Relaxed surfaces of Rh2LiO4 (P2/m)

Miller indices refer to the conventional cell with roughly a = 5.3 Å, b = 3.1 Å, c = 5.0 Å, beta = 110.8°. A slab's termination, or an adsorbate's site, needn't be the most stable one. Unless it was free, the lattice is the bulk crystal's, which may come from another functional.

A (001) slab with O added as an adsorbate (4 Li, 17 O and 8 Rh atoms), relaxed in RPBE with the first 19 atoms held:
29
Lattice="6.173 0 0 -3.0865 5.3974 0 0 0 24.3763" pbc="T T F"
Li 1.543 1.461 6.433
O 0.031 0.567 7.403
O 3.055 0.567 7.403
O 1.543 3.244 7.391
O -1.543 3.271 7.517
Rh -0.001 2.36 8.432
Rh 3.087 2.36 8.432
Rh -1.543 5.052 8.448
Rh 1.543 5.062 8.4
O 1.543 1.453 9.367
O 4.63 1.453 9.367
O 0 4.14 9.485
O 3.086 4.14 9.485
Li -1.543 3.535 10.938
Li 1.543 3.535 10.938
O 0 2.931 12.392
O 3.086 2.931 12.392
O 1.543 0.221 12.509
O 4.63 0.221 12.509
Rh 1.534 2.049 13.444
Rh 0.003 4.727 13.433
Rh 4.63 2.039 13.467
Rh 3.102 4.657 13.527
O 1.546 3.79 14.369
O 3.057 1.127 14.475
O -1.527 3.79 14.481
O -0.001 1.691 14.738
O 0.027 0.356 15.232
Li -1.184 5.383 15.64

A (001) slab with Cl added as an adsorbate (1 Cl, 4 Li, 16 O and 8 Rh atoms), relaxed in RPBE with the first 19 atoms held:
29
Lattice="6.173 0 0 -3.0865 5.3974 0 0 0 24.3763" pbc="T T F"
Li 1.543 1.461 6.433
O 0.031 0.567 7.403
O 3.055 0.567 7.403
O 1.543 3.244 7.391
O -1.543 3.271 7.517
Rh -0.001 2.36 8.432
Rh 3.087 2.36 8.432
Rh -1.543 5.052 8.448
Rh 1.543 5.062 8.4
O 1.543 1.453 9.367
O 4.63 1.453 9.367
O 0 4.14 9.485
O 3.086 4.14 9.485
Li -1.543 3.535 10.938
Li 1.543 3.535 10.938
O 0 2.931 12.392
O 3.086 2.931 12.392
O 1.543 0.221 12.509
O 4.63 0.221 12.509
Rh 1.551 2.016 13.46
Rh 4.623 2.013 13.471
Rh -0.007 4.714 13.48
Rh 3.092 4.714 13.473
O 0 1.121 14.353
O 3.088 1.117 14.405
O 1.544 3.809 14.378
O -1.545 3.797 14.507
Li -1.739 4.19 16.423
Cl 0.375 0.597 17.235

A (001) slab with Cl added as an adsorbate (1 Cl, 4 Li, 16 O and 8 Rh atoms), relaxed in RPBE with the first 19 atoms held:
29
Lattice="6.173 0 0 -3.0865 5.3974 0 0 0 24.3763" pbc="T T F"
Li 1.543 1.461 6.433
O 0.031 0.567 7.403
O 3.055 0.567 7.403
O 1.543 3.244 7.391
O -1.543 3.271 7.517
Rh -0.001 2.36 8.432
Rh 3.087 2.36 8.432
Rh -1.543 5.052 8.448
Rh 1.543 5.062 8.4
O 1.543 1.453 9.367
O 4.63 1.453 9.367
O 0 4.14 9.485
O 3.086 4.14 9.485
Li -1.543 3.535 10.938
Li 1.543 3.535 10.938
O 0 2.931 12.392
O 3.086 2.931 12.392
O 1.543 0.221 12.509
O 4.63 0.221 12.509
Rh 1.543 2.008 13.437
Rh 4.63 1.987 13.493
Rh 0.003 4.726 13.483
Rh 3.084 4.726 13.483
O -1.543 3.788 14.323
O 1.543 3.784 14.356
O 0.042 1.125 14.494
O 3.044 1.125 14.494
Li 1.543 0.887 16.105
Cl -1.543 4.271 17.06

A (001) slab (4 Li, 16 O and 8 Rh atoms), relaxed in RPBE with the first 19 atoms held:
28
Lattice="6.173 0 0 -3.0865 5.3974 0 0 0 24.3763" pbc="T T F"
Li 1.543 1.461 6.433
O 0.031 0.567 7.403
O 3.055 0.567 7.403
O 1.543 3.244 7.391
O -1.543 3.271 7.517
Rh -0.001 2.36 8.432
Rh 3.087 2.36 8.432
Rh -1.543 5.052 8.448
Rh 1.543 5.062 8.4
O 1.543 1.453 9.367
O 4.63 1.453 9.367
O 0 4.14 9.485
O 3.086 4.14 9.485
Li -1.543 3.535 10.938
Li 1.543 3.535 10.938
O 0 2.931 12.392
O 3.086 2.931 12.392
O 1.543 0.221 12.509
O 4.63 0.221 12.509
Rh 1.543 2.019 13.429
Rh 0.001 4.711 13.445
Rh 3.086 4.711 13.445
Rh 4.63 2.009 13.477
O 1.543 3.799 14.36
O 0.031 1.106 14.474
O 3.056 1.106 14.474
O -1.543 3.826 14.488
Li 1.543 0.208 15.445
